Relaxed structures: Fm-3m Na2S(111) on P63/mmc SrIn2P2(0001)

7 cells of Na2S(111) on 9 of SrIn2P2(0001), with [3-1-2] along [11-20]; the film is strained by +1.7% and +1.7% in the plane and −0.9% along its normal. The learned potential PET-MAD placed the film on the substrate, for up to three pairs of terminations. DFT then relaxed up to 6 Å on each side of the interface, with the rest of the substrate held and the rest of the film rigid, and the same atoms of each slab alone.

The interface (54 In, 70 Na, 54 P, 35 S and 27 Sr atoms), relaxed in r2SCAN+rVV10:
240
Lattice="12.3227 0 0 -6.1614 10.6718 0 0 0 57.6" pbc="T T F"
In 2.053 1.188 7.165
In 6.161 1.188 7.165
In 10.269 1.188 7.165
In 0 4.745 7.165
In 4.107 4.745 7.165
In 8.215 4.745 7.165
In -2.054 8.302 7.165
In 2.053 8.302 7.165
In 6.161 8.302 7.165
P 0 2.374 8.377
P 4.108 2.374 8.377
P 8.215 2.374 8.377
P -2.054 5.932 8.377
P 2.054 5.932 8.377
P 6.161 5.932 8.377
P -4.108 9.489 8.377
P 0 9.489 8.377
P 4.108 9.489 8.377
Sr 0 0.002 10.305
Sr 4.108 0.002 10.305
Sr 8.215 0.002 10.305
Sr -2.054 3.559 10.305
Sr 2.054 3.559 10.305
Sr 6.162 3.559 10.305
Sr -4.107 7.116 10.305
Sr 0 7.116 10.305
Sr 4.108 7.116 10.305
P 2.054 1.186 12.288
P 6.161 1.186 12.288
P 10.269 1.186 12.288
P 0 4.743 12.288
P 4.108 4.743 12.288
P 8.215 4.743 12.288
P -2.054 8.3 12.288
P 2.054 8.3 12.288
P 6.161 8.3 12.288
In 0 2.372 13.422
In 4.108 2.372 13.422
In 8.215 2.372 13.422
In -2.054 5.929 13.422
In 2.054 5.929 13.422
In 6.161 5.929 13.422
In -4.108 9.486 13.422
In 0 9.486 13.422
In 4.108 9.486 13.422
In 0 2.372 16.201
In 4.108 2.372 16.201
In 8.215 2.372 16.201
In -2.054 5.929 16.201
In 2.054 5.929 16.201
In 6.161 5.929 16.201
In -4.108 9.486 16.201
In 0 9.486 16.201
In 4.108 9.486 16.201
P 2.054 1.186 17.335
P 6.161 1.186 17.335
P 10.269 1.186 17.335
P 0 4.743 17.335
P 4.108 4.743 17.335
P 8.215 4.743 17.335
P -2.054 8.3 17.335
P 2.054 8.3 17.335
P 6.161 8.3 17.335
Sr 0 0 19.282
Sr 4.108 0 19.282
Sr 8.215 0 19.282
Sr -2.054 3.557 19.282
Sr 2.054 3.557 19.282
Sr 6.161 3.557 19.282
Sr -4.108 7.114 19.282
Sr 0 7.114 19.282
Sr 4.108 7.114 19.282
P 0 2.372 21.228
P 4.108 2.372 21.228
P 8.215 2.372 21.228
P -2.054 5.929 21.228
P 2.054 5.929 21.228
P 6.161 5.929 21.228
P -4.108 9.486 21.228
P 0 9.486 21.228
P 4.108 9.486 21.228
In 2.054 1.186 22.362
In 6.161 1.186 22.362
In 10.269 1.186 22.362
In 0 4.743 22.362
In 4.108 4.743 22.362
In 8.215 4.743 22.362
In -2.054 8.3 22.362
In 2.054 8.3 22.362
In 6.161 8.3 22.362
In 2.054 1.186 25.141
In 6.161 1.186 25.141
In 10.269 1.186 25.141
In 0 4.743 25.141
In 4.108 4.743 25.141
In 8.215 4.743 25.141
In -2.054 8.3 25.141
In 2.054 8.3 25.141
In 6.161 8.3 25.141
P 0 2.372 26.275
P 4.108 2.372 26.275
P 8.215 2.372 26.275
P -2.054 5.929 26.275
P 2.054 5.929 26.275
P 6.161 5.929 26.275
P -4.108 9.486 26.275
P 0 9.486 26.275
P 4.108 9.486 26.275
Sr 4.085 0.062 28.23
Sr 2.035 3.536 28.202
Sr 10.227 3.507 28.227
Sr 6.163 3.556 28.162
Sr -4.119 7.144 28.201
Sr 0.005 7.112 28.245
Sr 4.17 7.105 28.227
Sr 2.085 10.668 28.203
Sr 0 0.001 28.319
P 4.09 4.7 29.937
P 6.212 1.192 29.969
P 8.184 4.786 29.965
P -0.106 4.722 30.206
P 2.129 8.209 30.214
P -2.013 8.406 30.224
P 10.18 1.058 30.412
P 1.988 1.332 30.41
P 6.321 8.289 30.416
In 2.087 5.726 31.229
In -2.217 5.996 31.17
In 0.16 9.593 31.17
In -0.213 2.402 31.391
In 6.067 5.676 31.446
In 4.189 9.287 31.392
In -3.977 9.665 31.396
In 4.364 2.443 31.45
In 8.044 2.569 31.46
Na 6.924 7.651 33.547
Na 9.333 0.86 33.558
Na 2.245 2.194 33.557
Na 6.162 3.566 33.818
S -0.542 2.543 33.99
Na -1.755 5.098 33.967
Na 2.649 6.611 33.985
S 4.248 8.941 33.994
Na -0.87 9.674 33.963
S -3.691 9.888 33.99
S 0.001 7.13 34.9
Na 0.008 0.011 35.025
S 6.97 0.995 35.031
S 7.995 5.549 35.026
S 3.541 4.156 35.051
Na 0.94 4.592 35.601
Na -2.658 7.588 35.597
Na 1.734 9.202 35.601
Na 4.531 1.756 35.78
Na 8.556 3.055 35.771
Na 5.42 5.893 35.777
Na -0.86 2.531 37.567
Na 0.006 7.128 37.592
Na 4.422 8.675 37.564
Na -3.539 10.176 37.567
Na 7.049 0.966 37.704
Na 3.475 4.11 37.714
Na 7.985 5.633 37.7
S 0.008 0.013 38.3
S 4.37 1.512 38.527
S 8.849 3.039 38.522
S 0.83 4.549 38.496
S 5.29 6.158 38.525
S -2.639 7.703 38.494
S 1.829 9.13 38.494
Na 9.69 0.521 39.406
Na 1.768 2.045 39.406
Na 6.169 3.57 39.406
Na -1.753 5.094 39.406
Na 2.648 6.619 39.406
Na 7.049 8.143 39.406
Na -0.872 9.668 39.406
Na 0.008 0.012 41.285
Na 4.409 1.537 41.285
Na 8.81 3.061 41.285
Na 0.888 4.586 41.285
Na 5.289 6.11 41.285
Na -2.633 7.635 41.285
Na 1.768 9.159 41.285
S 9.69 0.521 42.199
S 1.768 2.046 42.199
S 6.169 3.571 42.199
S -1.753 5.095 42.199
S 2.648 6.62 42.199
S 7.049 8.144 42.199
S -0.873 9.669 42.199
Na 7.049 1.029 43.112
Na -0.872 2.554 43.112
Na 3.529 4.078 43.112
Na 7.93 5.603 43.112
Na 0.008 7.127 43.112
Na 4.409 8.652 43.112
Na -3.513 10.176 43.112
Na 9.69 0.52 44.991
Na 1.768 2.045 44.991
Na 6.169 3.569 44.991
Na -1.753 5.094 44.991
Na 2.648 6.619 44.991
Na 7.049 8.143 44.991
Na -0.872 9.668 44.991
S 7.049 1.03 45.905
S -0.873 2.554 45.905
S 3.528 4.079 45.905
S 7.929 5.603 45.905
S 0.008 7.128 45.905
S 4.409 8.652 45.905
S -3.513 10.177 45.905
Na 0.008 0.005 46.814
Na 4.409 1.53 46.814
Na 8.809 3.054 46.814
Na 0.888 4.579 46.814
Na 5.289 6.103 46.814
Na -2.633 7.628 46.814
Na 1.768 9.152 46.814
Na 7.049 1.04 48.675
Na -0.873 2.564 48.675
Na 3.528 4.089 48.675
Na 7.929 5.614 48.675
Na 0.007 7.138 48.675
Na 4.408 8.663 48.675
Na -3.513 10.187 48.675
S 0.01 0.018 49.632
S 4.411 1.543 49.632
S 8.811 3.067 49.632
S 0.89 4.592 49.632
S 5.291 6.116 49.632
S -2.631 7.641 49.632
S 1.77 9.165 49.632
Na 9.692 0.524 50.451
Na 1.77 2.049 50.451
Na 6.171 3.573 50.451
Na -1.751 5.098 50.451
Na 2.65 6.622 50.451
Na 7.051 8.147 50.451
Na -0.871 9.671 50.451

The strained slab of Fm-3m Na2S(111) alone (70 Na and 35 S atoms), relaxed in r2SCAN+rVV10:
105
Lattice="12.3227 0 0 -6.1614 10.6718 0 0 0 30.24" pbc="T T F"
Na 9.696 0.523 6.888
Na 1.774 2.047 6.887
Na 6.173 3.567 6.887
Na -1.746 5.093 6.885
Na 2.652 6.619 6.886
Na 7.056 8.148 6.883
Na -0.869 9.672 6.894
S 7.055 1.031 7.7
S -0.864 2.556 7.7
S 3.535 4.081 7.698
S 7.936 5.605 7.699
S 0.013 7.129 7.701
S 4.417 8.655 7.696
S -3.505 10.18 7.699
Na 0.011 0.02 8.649
Na 4.409 1.536 8.647
Na 0.892 4.588 8.647
Na 5.296 6.111 8.645
Na -2.634 7.63 8.647
Na 1.775 9.159 8.644
Na 8.815 3.062 8.65
Na 7.049 1.033 10.501
Na -0.87 2.554 10.507
Na 3.53 4.085 10.5
Na 7.931 5.603 10.504
Na 0.008 7.13 10.504
Na 4.41 8.654 10.503
Na -3.511 10.178 10.505
S 0.011 0.015 11.418
S 4.41 1.541 11.417
S 8.813 3.063 11.417
S 0.89 4.588 11.417
S 5.293 6.114 11.417
S -2.63 7.637 11.418
S 1.772 9.162 11.417
Na 9.691 0.523 12.312
Na 1.769 2.048 12.312
Na 6.17 3.572 12.312
Na -1.752 5.097 12.312
Na 2.649 6.622 12.312
Na 7.05 8.146 12.312
Na -0.871 9.671 12.312
Na 0.009 0.015 14.191
Na 4.41 1.539 14.191
Na 8.811 3.064 14.191
Na 0.889 4.588 14.191
Na 5.29 6.113 14.191
Na -2.632 7.637 14.191
Na 1.769 9.162 14.191
S 9.691 0.524 15.105
S 1.769 2.049 15.105
S 6.17 3.573 15.105
S -1.752 5.098 15.105
S 2.649 6.622 15.105
S 7.05 8.147 15.105
S -0.872 9.671 15.105
Na 7.05 1.032 16.018
Na -0.871 2.556 16.018
Na 3.53 4.081 16.018
Na 7.931 5.605 16.018
Na 0.009 7.13 16.018
Na 4.41 8.654 16.018
Na -3.512 10.179 16.018
Na 9.691 0.523 17.897
Na 1.769 2.047 17.897
Na 6.17 3.572 17.897
Na -1.752 5.096 17.897
Na 2.649 6.621 17.897
Na 7.05 8.146 17.897
Na -0.871 9.67 17.897
S 7.05 1.032 18.811
S -0.872 2.557 18.811
S 3.529 4.081 18.811
S 7.93 5.606 18.811
S 0.009 7.13 18.811
S 4.41 8.655 18.811
S -3.512 10.179 18.811
Na 0.009 0.008 19.72
Na 4.409 1.532 19.72
Na 8.81 3.057 19.72
Na 0.889 4.581 19.72
Na 5.29 6.106 19.72
Na -2.632 7.63 19.72
Na 1.769 9.155 19.72
Na 7.05 1.042 21.581
Na -0.872 2.567 21.581
Na 3.529 4.092 21.581
Na 7.93 5.616 21.581
Na 0.008 7.141 21.581
Na 4.409 8.665 21.581
Na -3.512 10.19 21.581
S 0.011 0.021 22.537
S 4.412 1.545 22.537
S 8.812 3.07 22.537
S 0.891 4.595 22.537
S 5.292 6.119 22.537
S -2.63 7.644 22.537
S 1.771 9.168 22.537
Na 9.693 0.526 23.357
Na 1.771 2.051 23.357
Na 6.172 3.576 23.357
Na -1.75 5.1 23.357
Na 2.651 6.625 23.357
Na 7.052 8.149 23.357
Na -0.87 9.674 23.357
